Relaxed structures from a DFT study of interstitial Mg in GaAl7N8 (Cm)

They can include metastable forms and reference structures, such as a clean host or a free molecule. Learned potentials proposed many of the starting structures, and made any amorphous part.

A periodic cell (Al28Ga4MgN32, charge -3, net moment 1 μB), relaxed in DD-RSH-CAM:
65
Lattice="-5.0094 -6.2314 -5.3961 5.0094 -6.2314 5.3961 -5.0098 -6.2314 5.3975" pbc="T T T"
Al -4.971 -7.866 -2.76
N -4.598 -6.225 -1.962
Al -2.687 -6.256 -1.935
N -4.377 -9.361 -1.792
Al -2.499 -9.352 -1.768
Al -7.496 -9.344 -1.78
Al -2.476 -3.129 -1.758
Ga -1 -6.41 -0.192
N -6.914 -12.46 0.013
Ga -0.001 -12.437 0.032
N -6.886 -9.392 -0.02
Ga -4.982 -9.431 0.021
N -1.998 -9.403 0.05
Al -0.03 -9.086 0.018
N -2.908 -6.281 -0.046
Al -4.798 -6.233 0.035
N -1.937 -3.113 0.049
Al -5.005 -12.474 0.065
N -1.952 -12.479 0.068
Al 0.021 -3.278 0.055
Al -7.541 -10.88 0.874
N 0.599 -10.807 0.861
Al -2.646 -7.877 0.949
Al -2.529 -4.693 0.916
N 0.596 -1.605 0.853
N -4.414 -10.971 0.984
Al -2.532 -10.935 0.954
N -4.555 -7.879 1.05
N 0.977 -7.944 1.103
N 1.024 -4.401 1.13
N -7.001 -14.059 2.627
Al 0.035 -10.817 2.633
N -1.812 -14.106 2.685
N -6.952 -10.905 2.67
N -1.813 -10.821 2.676
N -1.895 -7.802 2.709
Al 0.064 -7.759 2.67
N -1.886 -4.673 2.717
Al 0.058 -4.699 2.657
Al -4.981 -10.993 2.824
Al -4.967 -7.825 2.838
Al -5.026 -13.912 2.91
N -3.997 -12.436 3.404
Al -2.177 -12.461 3.51
N -4.365 -15.54 3.649
Al -2.477 -9.36 3.615
N 0.657 -9.33 3.598
N -4.329 -6.235 3.602
Al -2.445 -6.233 3.603
N -4.374 -9.396 3.659
N 0.614 -6.228 3.654
Al 2.523 -6.234 3.667
N -1.844 -9.289 5.355
Ga 0.065 -9.27 5.429
Mg -3.862 -12.366 5.49
N -1.79 -12.448 5.452
Al -2.533 -7.816 6.25
Al -2.215 -14.115 6.421
Al -2.171 -10.768 6.436
N 0.506 -10.836 6.427
Al 2.485 -7.799 6.356
N 0.606 -7.728 6.404
Al 0.073 -10.869 8.217
N -1.808 -14.018 8.258
N -1.785 -10.919 8.261

A periodic cell (Al28Ga4MgN32, charge -4), relaxed in DD-RSH-CAM:
65
Lattice="-5.0094 -6.2314 -5.3961 5.0094 -6.2314 5.3961 -5.0098 -6.2314 5.3975" pbc="T T T"
Al -4.862 -7.827 -2.666
N -4.342 -6.233 -1.776
Al -2.283 -6.233 -1.767
Al -2.533 -9.435 -1.683
N -4.374 -9.35 -1.727
Ga -0.029 -12.465 0.036
N -7.059 -9.297 0.031
Ga -5.124 -9.197 -0.002
Al -4.896 -6.233 0.043
N -6.902 -12.464 0.123
N -1.93 -9.377 0.101
Al -0.026 -9.332 0.083
N -2.086 -6.233 0.115
N -1.93 -3.089 0.101
Al -0.026 -3.134 0.083
Al -4.903 -12.465 0.379
Mg -0.102 -6.234 0.412
Al -7.547 -10.873 0.923
N 0.613 -10.891 0.923
N -4.571 -10.669 0.92
N 0.613 -1.575 0.923
Al -2.52 -7.815 0.984
N -4.399 -7.731 1.002
Al -2.52 -4.651 0.984
Al -2.624 -11.025 1.126
N 0.601 -7.926 1.154
N 0.6 -4.54 1.154
N -3.388 -12.465 1.996
Al -5.21 -14.338 2.666
N -7.095 -14.173 2.713
Al 0.147 -10.871 2.73
N -7.095 -10.755 2.713
Al -5.211 -10.589 2.665
Al -5.036 -7.703 2.748
N -1.681 -14.173 2.801
N -1.681 -10.757 2.801
N -1.912 -7.782 2.803
N -1.912 -4.684 2.804
Al -0.014 -7.812 2.877
Al -0.014 -4.654 2.877
Al -2.206 -12.465 3.534
Al -2.555 -15.558 3.642
Ga -4.48 -12.463 3.62
Al -2.556 -9.371 3.642
N -4.355 -6.232 3.618
N -4.459 -15.745 3.654
N 0.635 -9.348 3.67
Al 2.476 -9.262 3.714
N -4.46 -9.183 3.654
Al -2.467 -6.233 3.703
Al 2.461 -6.233 3.662
N 0.569 -6.233 3.781
Ga -0.115 -9.501 5.394
N -2.05 -9.4 5.427
N 3.084 -6.233 5.379
N -1.765 -12.465 5.494
Al -2.568 -13.975 6.329
Al -2.568 -10.955 6.329
N 0.438 -8.029 6.316
Al -2.537 -7.825 6.319
N 0.61 -10.967 6.399
Al 2.386 -7.673 6.521
N -1.917 -13.981 8.142
Al -0.027 -10.994 8.144
N -1.917 -10.948 8.142

A periodic cell (Al28Ga4MgN32, charge +1, net moment 1 μB), relaxed in DD-RSH-CAM:
65
Lattice="-5.0094 -6.2314 -5.3961 5.0094 -6.2314 5.3961 -5.0098 -6.2314 5.3975" pbc="T T T"
Al -4.97 -7.802 -2.641
Al -2.321 -3.275 -1.965
N -4.385 -9.378 -1.824
Al -2.494 -9.33 -1.805
Al -2.521 -6.263 -1.812
N -4.415 -6.225 -1.796
N -6.992 -9.359 0.037
Al -0.018 -9.353 -0.015
Ga -5.038 -9.338 0.005
N -1.922 -9.347 -0.008
N -2.003 -6.211 -0.01
Ga -0.058 -6.228 -0.002
Al -0.012 -3.116 0.007
N -1.964 -3.047 -0.033
Al -5.098 -12.423 0.073
Al -7.558 -10.931 0.881
N -4.403 -10.911 0.907
Al -2.519 -10.905 0.889
N 0.578 -10.897 0.881
Al -2.548 -7.787 0.874
N 0.568 -7.814 0.886
N -4.432 -7.748 0.908
N 0.525 -4.659 0.949
Al -2.55 -4.636 0.884
N 0.546 -1.584 0.941
N -6.846 -11.033 2.627
Al -0.094 -7.843 2.617
N -6.91 -14.027 2.68
Al -4.988 -13.996 2.724
Al -4.967 -10.951 2.681
N -1.911 -10.905 2.698
Al 0.009 -10.92 2.665
Al -5.023 -7.777 2.682
N -1.965 -7.809 2.671
N -1.931 -4.671 2.701
Al -0.031 -4.693 2.724
N -1.834 -14.029 2.853
N 0.774 -9.38 3.369
N -4.421 -6.225 3.533
Al 2.597 -6.103 3.517
N -4.418 -15.57 3.595
Al -2.524 -15.597 3.639
N -4.378 -12.454 3.602
N -4.498 -9.355 3.577
Al -2.587 -9.356 3.569
N 0.624 -6.287 3.62
Al -2.527 -6.243 3.572
Al -2.493 -12.447 3.651
Mg 1.453 -7.919 4.569
N -1.931 -12.459 5.441
Al -0.022 -12.454 5.4
N -2.176 -9.394 5.398
Ga -0.257 -9.393 5.408
N 3.033 -6.258 5.363
N -1.964 -6.246 5.38
Al -2.55 -14.022 6.311
Al -2.607 -10.935 6.31
N 0.564 -10.908 6.294
Al -2.566 -7.793 6.299
N 0.763 -7.614 6.429
Al 2.668 -7.728 6.528
N -1.926 -14.004 8.127
Al 0.015 -10.876 8.076
N -1.885 -10.842 8.054
Ga -0.013 -12.47 10.764

A periodic cell (Al28Ga4MgN32, charge -2), relaxed in DD-RSH-CAM:
65
Lattice="-5.0094 -6.2314 -5.3961 5.0094 -6.2314 5.3961 -5.0098 -6.2314 5.3975" pbc="T T T"
Al -4.994 -7.851 -2.749
Al -2.738 -6.282 -1.948
N -4.605 -6.217 -1.941
Al -7.493 -9.358 -1.783
N -4.381 -9.338 -1.781
Al -2.495 -9.342 -1.763
Al -2.461 -3.145 -1.746
Ga -0.946 -6.59 -0.213
N -2.845 -6.342 -0.055
N -6.903 -12.457 0.01
Ga 0.007 -12.42 0.027
N -6.92 -9.387 0.003
Ga -5.016 -9.422 0.015
Al -0.012 -9.135 0.002
Al -4.799 -6.236 0.03
N -1.895 -3.139 0.049
Al -4.995 -12.479 0.057
N -1.944 -12.485 0.06
N -1.99 -9.398 0.059
Al 0.054 -3.203 0.068
Al -7.524 -10.899 0.899
Al -2.523 -10.941 0.941
N 0.614 -10.805 0.883
Al -2.475 -4.735 0.904
N 0.606 -1.566 0.873
N -4.407 -10.961 0.958
Al -2.729 -7.934 0.971
N -4.586 -7.873 1.051
N 0.889 -7.883 1.076
N 1.025 -4.342 1.143
N -6.989 -14.043 2.632
Al 0.013 -10.821 2.643
N -1.838 -14.09 2.697
N -6.913 -10.953 2.726
N -1.838 -10.832 2.679
N -1.88 -7.792 2.673
Al 0.076 -7.771 2.701
N -1.864 -4.68 2.711
Al 0.069 -4.676 2.672
Al -4.95 -10.95 2.764
Al -4.996 -7.814 2.838
Al -5.013 -13.944 2.89
N -4.086 -12.408 3.442
Al -2.243 -12.457 3.524
N -4.352 -15.563 3.637
Al -2.467 -9.348 3.61
N 0.67 -9.343 3.596
N -4.325 -6.24 3.597
Al -2.437 -6.231 3.599
N 0.62 -6.222 3.648
N -4.371 -9.379 3.657
Al 2.525 -6.23 3.661
N -1.831 -9.274 5.349
Ga 0.083 -9.283 5.431
N -1.817 -12.432 5.454
Mg -3.873 -12.263 5.519
Al -2.521 -7.802 6.252
Al 2.502 -7.814 6.348
Al -2.278 -14.091 6.409
N 0.544 -10.859 6.406
Al -2.166 -10.741 6.441
N 0.624 -7.734 6.399
N -1.839 -14.029 8.241
Al 0.087 -10.882 8.197
N -1.777 -10.909 8.258

A periodic cell (Al28Ga4MgN32, charge -1, atomic moments summing to 0.5 μB), relaxed in r2SCAN:
65
Lattice="-5.0094 -6.2314 -5.3961 5.0094 -6.2314 5.3961 -5.0098 -6.2314 5.3975" pbc="T T T"
Al -5 -7.769 -2.559
Al -2.237 -3.12 -1.889
N -4.328 -9.348 -1.801
Al -2.437 -9.349 -1.786
Al -2.475 -6.236 -1.78
Al -7.503 -9.351 -1.738
N -4.375 -6.204 -1.742
N -1.91 -12.416 -0.005
Ga -0.002 -12.394 0.001
Ga -4.994 -9.372 0.032
N -1.877 -9.354 0.016
Al 0.027 -9.343 0.044
N -1.865 -6.301 -0.023
N -1.83 -3.138 0.05
N -6.945 -12.462 0.059
N -6.945 -9.335 0.056
Al -4.948 -6.164 0.064
N -4.379 -10.976 0.897
Al -7.51 -10.893 0.935
Al -2.495 -10.903 0.906
N 0.627 -10.863 0.945
N -4.379 -7.772 0.891
Al -2.495 -7.799 0.886
N 0.64 -7.838 0.969
Al -2.223 -4.815 1.036
N 0.518 -4.728 1.019
N 0.42 -1.485 1.042
N -6.887 -14.023 2.69
Al -4.936 -14.032 2.703
N -6.847 -10.985 2.683
Al -4.995 -10.984 2.657
N -1.888 -10.868 2.725
Al 0.067 -10.867 2.747
N -1.927 -7.8 2.681
Al -4.991 -7.729 2.657
N -1.844 -14.018 2.845
Al 0.043 -7.858 2.802
Al 0.055 -4.702 2.809
N -1.809 -4.677 2.852
N 0.914 -9.384 3.417
N -4.606 -9.359 3.476
Al -2.737 -9.334 3.457
N -4.395 -15.586 3.642
N -4.341 -12.464 3.601
Al -2.459 -12.436 3.648
Al -2.476 -6.25 3.642
N 0.639 -6.263 3.645
N -4.36 -6.241 3.604
Al 2.524 -6.22 3.61
Ga -0.966 -8.997 5.201
Ga -4.96 -12.524 5.42
N -1.88 -12.42 5.444
Al -4.826 -9.347 5.429
N -2.829 -9.282 5.374
Al 0.034 -6.363 5.436
Mg 1.129 -9.458 5.469
Al -2.488 -13.995 6.332
Al -2.566 -10.902 6.339
Al -2.73 -7.66 6.401
Al 2.741 -7.707 6.411
N 0.934 -11.147 6.485
N 0.883 -7.661 6.465
N -1.837 -13.945 8.087
N -1.864 -10.896 8.099
Al 0.069 -10.905 8.081
